Relaxed structures: amorphous SiO2/HfO2 with an oxide layer of 75% Pm and 25% Nb

Each slab has the added oxide between SiO2 below and HfO2 above. Learned potentials melted, quenched and relaxed it. DFT then relaxed only its middle, for up to 12 steps.

A slab (Hf24Nb2O110Pm6Si24), relaxed in r2SCAN:
166
Lattice="10.5 0 0 0 10.5 0 0 0 30" pbc="T T F"
O 4.05 3.231 5.46
O 6.595 4.036 5.532
O 1.349 4.02 5.712
O 7.47 6.649 5.723
O 6.12 1.372 5.869
O 3.249 5.728 5.943
O 5.039 7.69 5.878
Si 5.555 2.891 6.045
O 9.084 4.483 6.131
O 6.96 9.418 6.08
Si 2.902 4.169 6.192
Si 7.578 5.099 6.297
Si 6.583 7.89 6.359
O 8.576 0.774 6.551
Si 0.034 3.964 6.697
Si 3.808 7.034 6.707
Si 7.029 0.372 6.806
O 2.605 8.134 6.816
O 0.534 10.145 7.049
O 0.008 2.388 7.085
Si 9.966 0.881 7.361
O 5.448 2.96 7.651
Si 1.488 8.949 7.702
O 2.979 3.756 7.784
O 6.995 5.216 7.832
O 0.316 5.029 7.888
O 6.71 7.757 7.984
O 4.504 6.445 8.081
O 0.514 7.755 8.258
O 6.599 0.377 8.43
Si 4.164 3.02 8.608
Si 6.077 6.374 8.55
O 2.411 9.719 8.788
O 9.461 0.794 8.891
Si 0.559 6.25 8.899
O 3.743 1.508 9.016
O 1.369 1.835 9.272
O 9.509 6.342 9.592
Si 2.225 0.503 9.805
Si 6.984 0.751 9.954
Si 0.009 1.338 10.038
O 7.521 2.285 10.032
O 1.627 5.844 10.027
O 4.572 3.42 10.118
O 6.534 6.301 10.1
Si 8.212 6.198 10.521
O 0.776 0.054 10.667
O 7.819 10.068 10.709
Si 4.319 1.883 10.783
O 9.91 2.61 10.821
O 5.639 0.887 10.9
Si 8.396 3.108 11.122
O 8.216 4.7 11.096
O 3.166 0.708 11.161
O 8.195 7.444 11.553
Si 1.867 5.715 11.652
O 3.303 4.929 11.947
Si 7.658 8.947 11.896
O 2.396 7.274 12.006
O 6.074 8.84 12.256
O 4.331 2.458 12.394
O 7.962 2.687 12.614
O 0.742 5.153 12.592
Pm 4.893 6.823 12.628
O 9.933 1.047 13.123
Si 3.921 3.885 13.122
O 0.659 9.068 13.197
O 8.539 9.384 13.172
Pm 4.792 0.151 13.261
Si 1.942 8.098 13.385
O 5.142 4.767 13.692
O 3.336 8.929 13.687
Si 9.942 10.035 13.685
Si 8.859 2.089 13.823
O 2.881 3.648 14.31
O 1.857 6.996 14.552
O 9.687 3.13 14.732
O 5.476 7.265 14.68
O 7.869 1.272 14.801
Pm 1.008 4.607 14.869
O 5.909 9.764 15.009
O 5.009 1.87 15.279
O 10.089 10.234 15.284
O 8.726 7.631 15.479
Nb 6.855 7.953 15.808
Nb 6.309 0.863 16.125
Pm 3.511 7.97 16.108
Pm 4.956 4.274 16.358
O 6.882 6.098 16.59
O 3.272 5.865 16.672
Hf 9.835 8.824 16.694
O 7.785 9.717 16.713
Pm 9.564 1.792 16.786
O 0.993 2.935 16.838
O 7.201 2.444 16.947
O 1.373 8.596 16.853
O 5.761 8.311 17.29
O 5.615 0.438 17.842
O 3.409 3.861 18.107
O 10.337 10.249 18.12
O 8.687 7.785 18.301
O 2.733 0.559 18.455
O 8.697 4.087 18.47
O 6.084 4.384 18.508
Hf 7.422 5.818 18.484
O 3.347 7.852 18.473
Hf 2.013 2.574 18.605
Hf 2.531 5.768 18.67
Hf 7.001 9.362 18.703
O 8.031 0.731 18.797
Hf 1.747 9.254 18.828
Hf 7.025 2.599 19.001
O 0.887 7.155 19.126
O 0.078 2.121 19.341
O 1.136 4.451 19.354
O 6.331 7.151 19.519
Hf 4.206 0.708 20.036
Hf 9.592 0.505 20.05
O 5.592 2.058 20.122
Hf 9.838 3.98 20.091
Hf 9.742 7.709 20.109
O 5.547 9.577 20.069
Hf 4.532 7.779 20.15
O 8.782 5.849 20.368
O 3.374 6.051 20.408
O 0.405 9.43 20.377
O 2.819 2.154 20.513
O 8.325 9.279 20.464
O 3.067 9.35 20.537
O 8.417 2.474 20.585
O 4.304 0.624 22.197
O 9.552 0.625 22.19
O 4.301 4.12 22.198
O 9.55 4.122 22.193
O 4.299 7.618 22.191
O 9.548 7.62 22.186
O 1.774 0.623 22.391
O 7.021 0.62 22.388
O 1.771 4.121 22.392
O 7.02 4.119 22.39
O 1.767 7.621 22.381
O 7.019 7.62 22.38
Hf 2.888 2.373 22.682
Hf 8.136 2.37 22.675
Hf 2.885 5.873 22.675
Hf 8.135 5.87 22.669
Hf 2.885 9.37 22.673
Hf 8.135 9.37 22.667
Hf 0.298 0.62 23.778
Hf 5.549 0.618 23.782
Hf 0.296 4.121 23.781
Hf 5.548 4.119 23.783
Hf 0.296 7.62 23.773
Hf 5.548 7.618 23.776
O 9.498 5.876 24.148
O 4.251 9.369 24.148
O 9.5 9.371 24.143
O 1.442 2.371 24.205
O 4.25 2.373 24.161
O 6.693 2.367 24.201
O 9.499 2.373 24.152
O 1.44 5.873 24.199
O 4.249 5.873 24.153
O 6.693 5.871 24.197
O 1.442 9.368 24.198
O 6.694 9.366 24.198

A slab (Hf24Nb2O110Pm6Si24), relaxed in r2SCAN:
166
Lattice="10.5 0 0 0 10.5 0 0 0 29" pbc="T T F"
O 5.556 5.339 5.063
O 2.915 6.08 5.09
O 3.831 10.454 5.103
O 4.749 7.971 5.184
O 6.627 9.704 5.207
O 1.243 9.675 5.338
O 7.293 3.114 5.616
Si 4.431 6.442 5.569
O 9.223 9.119 5.606
Si 5.069 9.499 5.643
O 1.045 4.351 5.724
O 0.517 7.113 5.722
Si 2.395 0.167 5.901
O 1.891 1.73 5.956
O 9.864 2.401 6.027
Si 1.555 5.878 5.98
Si 6.113 4.17 6.062
Si 0.204 8.68 6.114
Si 7.862 9.688 6.284
Si 0.844 2.901 6.46
O 4.822 3.277 6.534
Si 8.362 2.306 6.593
O 8.015 0.734 6.772
O 4.457 6.346 7.183
O 5.171 9.845 7.242
O 6.718 4.893 7.401
O 2.683 10.059 7.388
O 7.599 8.615 7.499
O 1.917 5.953 7.561
O 0.293 8.938 7.721
Si 4.509 2.993 8.114
O 8.348 3.036 8.064
O 0.941 3.118 8.074
Si 3.371 5.82 8.246
Si 4.021 10.445 8.223
O 3.85 1.557 8.313
Si 7.117 3.914 8.644
O 3.652 4.265 8.663
O 5.847 2.993 9.079
Si 7.557 8.589 9.093
Si 0.135 8.638 9.32
O 6.909 7.185 9.475
Si 0.863 3.036 9.721
O 3.107 6.508 9.709
O 9.064 8.792 9.67
O 6.582 9.743 9.676
O 3.593 10.057 9.73
O 0.554 7.137 9.777
O 7.742 4.768 9.854
O 1.837 1.75 10.126
O 1.32 4.542 10.198
O 0.989 9.727 10.204
O 9.934 2.798 10.413
Si 1.643 6.118 10.434
Si 2.267 0.218 10.476
Si 7.025 6.036 10.599
O 7.976 1.106 10.721
O 5.561 5.469 10.925
Si 6.919 10.467 11.094
O 5.516 0.659 11.64
Si 8.923 2.164 11.573
O 7.847 6.695 11.841
O 2.735 0.099 12.045
Pm 5.574 3.283 11.958
O 1.868 6.393 12.01
O 7.581 9.387 12.093
O 7.835 3.147 12.225
Pm 4.209 6.64 12.449
O 4.611 8.783 12.393
O 9.857 1.349 12.598
Si 4.352 10.338 12.602
O 3.321 2.91 12.723
Si 8.102 8.015 12.815
O 9.691 8.092 13.17
O 5.443 4.899 13.411
Pm 0.49 10.262 13.485
O 4.528 0.524 14.012
Pm 0.466 6.115 13.972
O 7.149 7.833 14.113
Si 2.625 2.891 14.166
O 1.353 3.991 14.346
O 3.772 6.486 14.678
O 1.741 1.624 14.848
O 3.774 3.274 15.272
Hf 5.04 4.877 15.334
O 2.602 9.162 15.496
O 10.447 10.337 15.541
O 9.581 5.199 15.55
O 7.161 10.033 15.795
Pm 5.467 1.309 15.858
O 6.365 3.421 15.851
O 1.289 6.771 15.921
Hf 0.296 3.211 16.028
O 6.807 5.967 15.992
Nb 6.979 8.166 16.026
O 8.886 2.866 16.268
Hf 3.189 7.452 16.341
O 8.819 7.854 16.435
Hf 1.74 0.053 16.594
Nb 7.915 4.501 16.658
O 5.132 8.245 16.698
O 3.508 1.077 17.041
O 4.395 5.626 17.147
O 0.487 1.607 17.349
Hf 10.244 6.629 17.254
O 0.788 4.528 17.418
Pm 8.966 10.155 17.351
O 0.507 8.808 17.597
O 8.74 5.513 17.997
O 7.103 8.723 18.122
O 5.838 1.227 18.182
O 6.827 3.929 18.378
O 3.145 8.138 18.374
Hf 5.267 8.509 18.832
O 2.064 0.082 18.867
O 8.646 1.382 18.856
Hf 4.959 4.992 18.948
Hf 3.756 1.35 18.994
O 0.525 6.683 19.233
O 2.161 2.655 19.288
O 3.074 5.202 19.278
Hf 0.381 1.474 19.369
Hf 6.957 2.195 19.386
Hf 1.293 4.571 19.368
Hf 1.391 8.638 19.36
O 4.869 3.038 19.825
O 5.261 6.762 19.778
O 4.649 10.15 19.839
O 10.211 3.28 19.925
O 10.306 10.041 19.864
O 1.016 1.424 21.489
O 6.266 1.424 21.487
O 1.017 4.924 21.491
O 6.267 4.925 21.489
O 1.02 8.419 21.494
O 6.267 8.422 21.49
O 3.739 1.432 21.683
O 8.988 1.423 21.681
O 3.737 4.934 21.685
O 8.989 4.927 21.685
O 3.739 8.429 21.684
O 8.991 8.423 21.684
Hf 4.854 3.183 21.971
Hf 10.104 3.175 21.972
Hf 4.856 6.681 21.973
Hf 10.108 6.675 21.977
Hf 4.854 10.18 21.971
Hf 10.105 10.174 21.972
Hf 2.268 1.43 23.073
Hf 7.516 1.423 23.072
Hf 2.268 4.931 23.077
Hf 7.519 4.924 23.074
Hf 2.271 8.428 23.078
Hf 7.52 8.423 23.074
O 0.972 3.18 23.447
O 6.223 3.178 23.445
O 6.227 6.676 23.447
O 0.973 10.18 23.447
O 6.221 10.178 23.446
O 3.415 3.182 23.497
O 8.664 3.172 23.495
O 0.977 6.675 23.452
O 3.42 6.682 23.504
O 8.669 6.676 23.502
O 3.415 10.181 23.496
O 8.664 10.174 23.496

A slab (Hf24Nb2O110Pm6Si24), relaxed in r2SCAN:
166
Lattice="10.5 0 0 0 10.5 0 0 0 29" pbc="T T F"
O 7.792 6.409 5.158
O 9.318 0.576 5.272
O 4.4 3.028 5.348
O 6.5 4.325 5.311
O 5.131 6.697 5.266
O 0.735 9.336 5.296
O 9.634 3.344 5.442
O 1.735 3.892 5.534
O 7.236 1.981 5.597
O 10.344 5.91 5.649
O 2.828 7.731 5.555
Si 6.416 5.857 5.733
Si 8.843 1.992 5.932
Si 5.953 2.95 5.913
O 9.013 8.357 5.912
Si 9.833 9.723 6.008
Si 0.259 4.372 6.053
Si 9.035 6.769 6.114
Si 2.049 9.017 6.153
Si 3.193 3.701 6.262
O 2.794 10.474 6.261
Si 3.943 6.858 6.369
O 3.531 5.275 6.743
O 3.059 2.506 7.384
O 6.294 5.914 7.362
O 9.304 1.963 7.501
O 5.747 2.725 7.502
Si 2.815 0.906 7.613
O 4.352 7.884 7.605
O 1.593 8.544 7.636
O 9.842 10.011 7.608
O 0.318 4.396 7.68
O 8.743 6.346 7.686
Si 10.226 0.905 8.335
O 1.346 0.961 8.304
O 3.918 0.04 8.499
Si 7.461 5.685 8.464
O 7.516 4.09 8.781
Si 4.323 8.991 8.771
O 1.768 6.309 8.863
Si 6.089 3.264 8.977
Si 0.957 4.914 9.085
Si 1.708 7.887 9.118
O 5.824 8.926 9.322
O 4.879 4.248 9.483
O 2.143 3.887 9.587
O 7.161 6.526 9.8
O 3.14 8.451 9.792
O 9.787 1.018 9.884
O 6.241 2.142 10.132
O 0.528 8.259 10.135
O 10.29 5.046 10.153
Si 3.537 3.975 10.401
Si 6.552 7.935 10.378
O 7.736 8.797 10.994
O 3.801 2.496 11.115
Si 5.267 1.757 11.421
O 5.43 7.478 11.425
Si 10.174 0.867 11.472
O 3.419 4.976 11.635
O 5.03 0.235 11.694
Si 0.651 8.652 11.737
O 0.867 10.29 11.68
Pm 9.289 4.146 11.827
O 0.101 2.309 12.037
O 8.847 0.292 12.253
Pm 3.892 8.913 12.335
O 1.904 7.995 12.417
Si 8.39 9.226 12.408
O 9.752 8.335 12.498
O 5.97 2.53 12.711
Pm 5.24 5.694 12.844
O 7.594 4.983 13.137
Pm 2.082 3.296 13.26
O 0.205 4.725 13.44
O 7.356 8.879 13.594
O 4.353 7.354 13.913
O 4.217 3.875 14.055
Si 5.423 2.818 14.242
O 2.33 1.46 14.339
Si 7.545 4.951 14.767
O 5.111 1.496 15.083
O 6.498 3.731 15.122
O 6.846 6.388 15.095
O 0.974 6.93 15.112
Nb 0.317 5.294 15.304
O 8.915 4.632 15.543
Nb 7.098 8.319 15.477
O 1.76 4.169 15.565
Pm 3.122 7.371 15.729
Hf 3.354 0.935 15.87
O 8.71 9.015 15.931
O 5.519 9.169 15.913
O 2.489 9.567 15.955
O 3.361 2.529 17.326
O 0.201 5.367 17.374
O 3.518 5.428 17.364
Pm 5.513 4.049 17.596
O 7.38 5.297 17.626
O 7.063 7.893 17.554
O 0.279 0.098 17.662
O 7.457 2.69 17.687
O 0.217 2.872 17.712
O 0.342 8.086 17.745
O 3.847 0.09 17.764
Hf 1.937 4.072 17.84
O 3.742 8.059 17.82
O 7.266 10.422 17.807
Hf 8.959 4.06 18.014
Hf 9.107 9.412 17.961
Hf 1.946 9.409 18.056
Hf 5.53 9.367 18.123
Hf 7.276 1.416 19.225
Hf 0.254 1.491 19.213
Hf 3.705 6.617 19.226
Hf 7.227 6.634 19.17
Hf 0.24 6.72 19.21
Hf 3.766 1.5 19.267
O 1.919 5.527 19.333
O 5.435 5.596 19.296
O 9.067 5.546 19.439
O 2.006 0.353 19.487
O 9.058 0.352 19.466
O 5.398 2.828 19.549
O 5.5 0.323 19.564
O 2.078 2.904 19.601
O 8.948 8.098 19.568
O 9.02 2.87 19.7
O 1.992 8.082 19.692
O 5.554 8.081 19.69
O 0.249 1.712 21.335
O 3.746 1.713 21.335
O 7.247 1.714 21.337
O 0.249 6.964 21.327
O 3.749 6.965 21.327
O 7.25 6.965 21.329
O 0.249 4.239 21.525
O 3.746 4.239 21.522
O 7.248 4.241 21.525
O 0.248 9.491 21.525
O 3.754 9.492 21.524
O 7.252 9.493 21.521
Hf 1.997 3.122 21.817
Hf 5.496 3.125 21.814
Hf 8.997 3.124 21.816
Hf 2.001 8.376 21.808
Hf 5.502 8.376 21.808
Hf 8.999 8.376 21.811
Hf 0.249 0.459 22.919
Hf 3.751 0.459 22.918
Hf 7.251 0.46 22.918
Hf 0.25 5.712 22.912
Hf 3.748 5.712 22.91
Hf 7.249 5.712 22.912
O 1.997 1.752 23.293
O 5.494 1.757 23.291
O 9.001 1.755 23.291
O 1.999 4.562 23.342
O 5.497 4.567 23.337
O 8.998 4.564 23.34
O 1.998 7.005 23.28
O 5.499 7.008 23.282
O 9.002 7.005 23.284
O 2.002 9.81 23.338
O 5.504 9.813 23.34
O 8.997 9.811 23.343

A slab (Hf24Nb2O110Pm6Si24), relaxed in r2SCAN:
166
Lattice="10.5 0 0 0 10.5 0 0 0 30" pbc="T T F"
O 3.676 7.601 5.479
O 3.082 10.198 5.613
O 5.307 5.463 5.694
O 2.122 2.226 5.776
O 2.661 4.949 5.769
O 0.123 4.007 5.971
O 5.762 9.239 5.986
Si 3.829 6.07 6.076
O 0.396 0.261 6.204
O 7.866 4.524 6.228
O 7.292 7.121 6.219
Si 4.127 9.036 6.158
O 8.884 2.026 6.329
Si 1.704 3.715 6.332
O 8.358 9.813 6.283
Si 1.979 0.696 6.352
Si 6.698 5.622 6.575
Si 9.169 3.607 6.653
Si 7.172 8.71 6.652
Si 9.377 0.523 6.781
O 3.804 6.419 7.659
O 4.008 9.13 7.775
O 2.336 0.606 7.946
O 1.901 3.538 7.935
O 6.119 5.39 8.127
O 9.402 3.874 8.238
O 7.287 8.563 8.286
O 9.405 0.626 8.408
O 8.967 6.445 8.522
Si 3.455 10.267 8.77
Si 4.685 5.792 8.85
Si 9.754 5.168 9.143
O 0.86 5.498 9.195
Si 8.414 7.812 9.196
O 4.608 0.813 9.293
Si 2.03 4.362 9.32
O 3.625 4.732 9.512
O 9.558 8.855 9.65
Si 9.384 10.461 9.862
O 2.694 9.534 9.994
O 5.018 6.878 10.051
O 7.722 7.092 10.462
O 7.986 0.219 10.608
O 6.323 2.353 10.558
O 1.617 3.502 10.633
Si 4.922 1.5 10.728
O 9.243 4.914 10.655
O 0.017 0.582 10.82
Si 2.398 8.674 11.342
O 3.709 2.263 11.418
Si 8.172 5.846 11.403
O 1.754 7.226 11.37
Si 7.069 1.201 11.485
Si 5.07 7.354 11.613
O 5.633 0.443 11.786
O 6.911 4.923 11.855
Si 2.331 2.913 11.964
O 3.903 8.403 11.984
Si 0.574 0.414 12.332
O 1.537 9.64 12.347
O 6.38 7.898 12.385
O 4.671 5.963 12.478
O 1.48 1.713 12.682
O 8.711 6.554 12.744
O 7.816 1.813 12.752
Si 5.939 5.074 13.143
O 2.459 3.916 13.2
Pm 2.501 6.234 13.295
O 9.891 0.396 13.466
Si 7.513 7.403 13.497
Si 8.729 1.464 14.038
O 5.488 3.873 14.035
O 6.63 6.166 14.232
O 8.15 8.555 14.308
O 9.456 2.84 14.517
O 2.288 8.164 14.605
O 7.965 0.775 15.266
Pm 2.426 2.19 15.332
O 3.729 0.321 15.423
O 3.283 5.619 15.428
O 9.956 5.581 15.517
O 1.15 0.26 15.775
Pm 9.468 9.465 15.886
Nb 2.486 9.361 15.966
Nb 9.449 3.969 16.091
Pm 5.372 4.878 16.113
Pm 5.873 10.455 16.385
O 4.079 3.089 16.617
O 0.747 3.396 16.594
O 7.634 3.751 16.621
Pm 1.562 5.884 16.686
O 0.826 8.208 16.735
O 4.154 8.643 16.727
O 7.483 8.917 16.833
O 5.939 1.739 18.224
O 9.573 4.493 18.249
O 2.321 1.862 18.389
O 9.33 1.977 18.378
O 5.753 4.334 18.439
O 5.852 7.051 18.381
O 2.36 9.624 18.39
O 9.528 9.715 18.395
O 2.342 4.441 18.455
O 2.392 7.072 18.487
O 9.34 7.183 18.467
O 5.765 9.633 18.571
Hf 4.055 2.999 18.652
Hf 7.548 3.022 18.653
Hf 7.572 8.273 18.709
Hf 0.633 3.019 18.767
Hf 0.588 8.32 18.811
Hf 4.132 8.277 18.768
Hf 9.354 0.487 19.948
Hf 9.358 5.712 19.943
Hf 2.361 0.431 19.951
Hf 5.875 0.48 20.021
Hf 5.855 5.687 19.98
O 4.139 1.544 20.118
Hf 2.404 5.69 20.059
O 0.598 1.549 20.199
O 7.59 1.579 20.172
O 0.611 6.785 20.22
O 7.59 6.755 20.227
O 7.659 4.244 20.299
O 4.145 6.799 20.258
O 0.592 4.252 20.419
O 4.076 4.251 20.412
O 4.041 9.521 20.438
O 7.651 9.538 20.371
O 0.647 9.552 20.445
O 2.36 0.154 22.092
O 5.86 0.157 22.087
O 9.351 0.156 22.089
O 2.361 5.406 22.097
O 5.864 5.409 22.099
O 9.353 5.407 22.101
O 2.364 2.877 22.286
O 5.861 2.88 22.291
O 9.359 2.881 22.288
O 2.363 8.127 22.288
O 5.865 8.127 22.291
O 9.362 8.127 22.288
Hf 0.612 3.994 22.578
Hf 4.113 3.993 22.579
Hf 7.61 3.997 22.582
Hf 0.611 9.242 22.574
Hf 4.115 9.241 22.572
Hf 7.612 9.243 22.572
Hf 2.362 1.404 23.675
Hf 5.86 1.403 23.675
Hf 9.358 1.406 23.674
Hf 2.363 6.657 23.68
Hf 5.864 6.656 23.685
Hf 9.361 6.657 23.684
O 0.604 0.109 24.045
O 4.114 0.107 24.045
O 7.607 0.11 24.047
O 4.109 2.549 24.105
O 0.613 2.55 24.098
O 7.61 2.552 24.105
O 0.613 5.36 24.052
O 4.112 5.359 24.054
O 7.609 5.36 24.062
O 0.613 7.803 24.103
O 4.113 7.801 24.103
O 7.615 7.805 24.107

A slab (Hf24Nb2O110Pm6Si24), relaxed in r2SCAN:
166
Lattice="10.5 0 0 0 10.5 0 0 0 30" pbc="T T F"
O 2.317 4.683 5.425
O 4.77 3.497 5.619
O 10.159 4.002 5.588
O 4.715 6.122 5.696
O 7.372 3.883 5.978
Si 3.841 4.795 6.018
O 1.594 2.268 6.199
Si 1.159 3.825 6.214
O 6.919 7.622 6.23
O 6.469 1.469 6.451
Si 6.066 3.047 6.502
Si 8.874 3.632 6.539
O 2.811 0.039 6.572
O 8.157 9.908 6.572
Si 5.41 7.195 6.706
O 8.982 2.022 6.833
O 4.389 8.449 6.774
O 9.612 7.793 6.986
Si 7.846 0.887 7.128
Si 8.081 8.376 7.114
Si 2.26 1.358 7.348
Si 3.17 9.232 7.465
O 3.602 4.779 7.617
O 1.856 8.238 7.632
O 1.033 4.197 7.801
O 8.996 4.578 7.862
O 5.712 3.369 8.074
Si 0.318 7.854 8.107
O 3.384 2.216 8.16
O 5.585 6.609 8.221
O 1.217 0.791 8.451
Si 4.162 3.597 8.559
O 7.768 0.681 8.714
Si 10.361 4.846 8.715
O 7.567 8.204 8.673
O 3.718 9.927 8.841
O 0.245 6.421 8.881
O 10.392 9.069 9.083
Si 6.453 7.309 9.423
Si 0.461 0.025 9.63
O 5.62 0.409 10.024
O 10.074 4.013 10.037
O 3.845 3.897 10.131
Si 4.674 9.654 10.128
Si 7.117 0.984 10.171
O 10.075 1.276 10.238
O 5.397 8.239 10.169
O 7.034 2.56 10.564
O 7.136 6.451 10.621
Si 10.415 2.711 10.909
O 1.445 10.197 10.865
O 3.485 1.541 11.241
O 1.469 3.052 11.248
Si 3.075 3.087 11.307
O 7.73 0.334 11.526
O 3.845 9.577 11.533
Si 2.714 0.192 11.708
O 9.363 5.808 11.995
Si 7.82 6.174 12.06
O 9.681 2.833 12.347
Pm 7.535 2.237 12.619
O 7.03 4.824 12.713
O 3.409 3.692 12.779
O 2.241 0.458 13.207
O 7.662 7.262 13.297
Pm 10.332 4.722 13.559
O 1.958 5.712 13.852
Si 3.294 4.789 13.965
O 4.759 5.508 13.968
Si 6.211 4.816 14.145
O 6.209 3.206 14.504
Si 1.744 0.599 14.696
O 0.951 2.007 14.921
Si 8.087 6.918 14.871
O 9.659 6.455 14.993
O 7.069 5.662 15.228
O 0.985 9.755 15.195
O 8.94 3.476 15.393
O 3.082 4.24 15.479
O 3.038 0.57 15.729
O 7.726 8.109 15.909
Pm 1.649 6.231 16.195
Hf 7.119 2.694 16.354
O 8.65 1.189 16.475
Hf 10.262 2.468 16.469
Pm 9.414 9.534 16.455
O 3.374 7.83 16.561
Pm 3.778 2.548 16.729
O 5.789 1.251 16.77
Hf 2.407 9.477 16.923
O 5.725 3.984 16.97
O 0.669 4.252 17.14
O 0.735 8.128 17.148
O 0.669 0.68 17.29
Pm 5.491 7.741 17.854
O 4.21 9.925 18.222
O 7.3 2.637 18.547
O 4.362 5.793 18.464
O 6.972 9.566 18.632
O 2.075 2.314 18.704
O 10.025 2.607 18.719
O 1.755 6.087 18.748
O 7.008 6.058 18.702
Hf 5.794 0.738 18.792
O 4.692 2.561 18.846
O 9.829 6.084 18.77
O 9.766 9.608 18.801
O 1.792 9.605 18.943
Hf 5.769 4.412 18.953
Nb 0.45 4.508 19.082
Nb 0.568 0.853 19.203
Hf 0.487 7.837 19.195
O 4.343 7.849 20.017
Hf 8.401 2.586 20.23
Hf 3.272 6.092 20.166
Hf 8.262 6.155 20.245
Hf 8.231 9.505 20.245
Hf 3.299 2.531 20.305
Hf 3.336 9.533 20.274
O 9.553 4.331 20.428
O 4.403 0.72 20.468
O 9.616 0.884 20.475
O 4.302 4.357 20.546
O 9.515 7.832 20.538
O 7.07 0.862 20.599
O 1.725 4.279 20.574
O 1.804 0.848 20.735
O 7.053 4.276 20.686
O 1.85 7.793 20.729
O 7.072 7.839 20.764
O 2.936 2.571 22.371
O 8.187 2.568 22.374
O 2.932 6.078 22.369
O 8.184 6.067 22.373
O 2.938 9.569 22.367
O 8.19 9.562 22.375
O 0.411 2.571 22.563
O 5.664 2.569 22.568
O 0.408 6.071 22.562
O 5.659 6.069 22.565
O 0.413 9.57 22.562
O 5.664 9.569 22.567
Hf 1.529 0.82 22.852
Hf 6.779 0.818 22.86
Hf 1.525 4.323 22.853
Hf 6.776 4.321 22.859
Hf 1.528 7.821 22.851
Hf 6.777 7.819 22.858
Hf 4.192 2.568 23.955
Hf 9.444 2.568 23.956
Hf 4.189 6.07 23.953
Hf 9.442 6.069 23.955
Hf 4.192 9.568 23.952
Hf 9.447 9.566 23.954
O 2.9 0.821 24.324
O 8.153 0.821 24.33
O 2.896 4.325 24.324
O 8.15 4.321 24.329
O 2.899 7.825 24.325
O 8.15 7.818 24.331
O 0.093 0.818 24.375
O 5.34 0.818 24.381
O 0.09 4.32 24.378
O 5.337 4.32 24.381
O 0.092 7.819 24.378
O 5.34 7.817 24.38
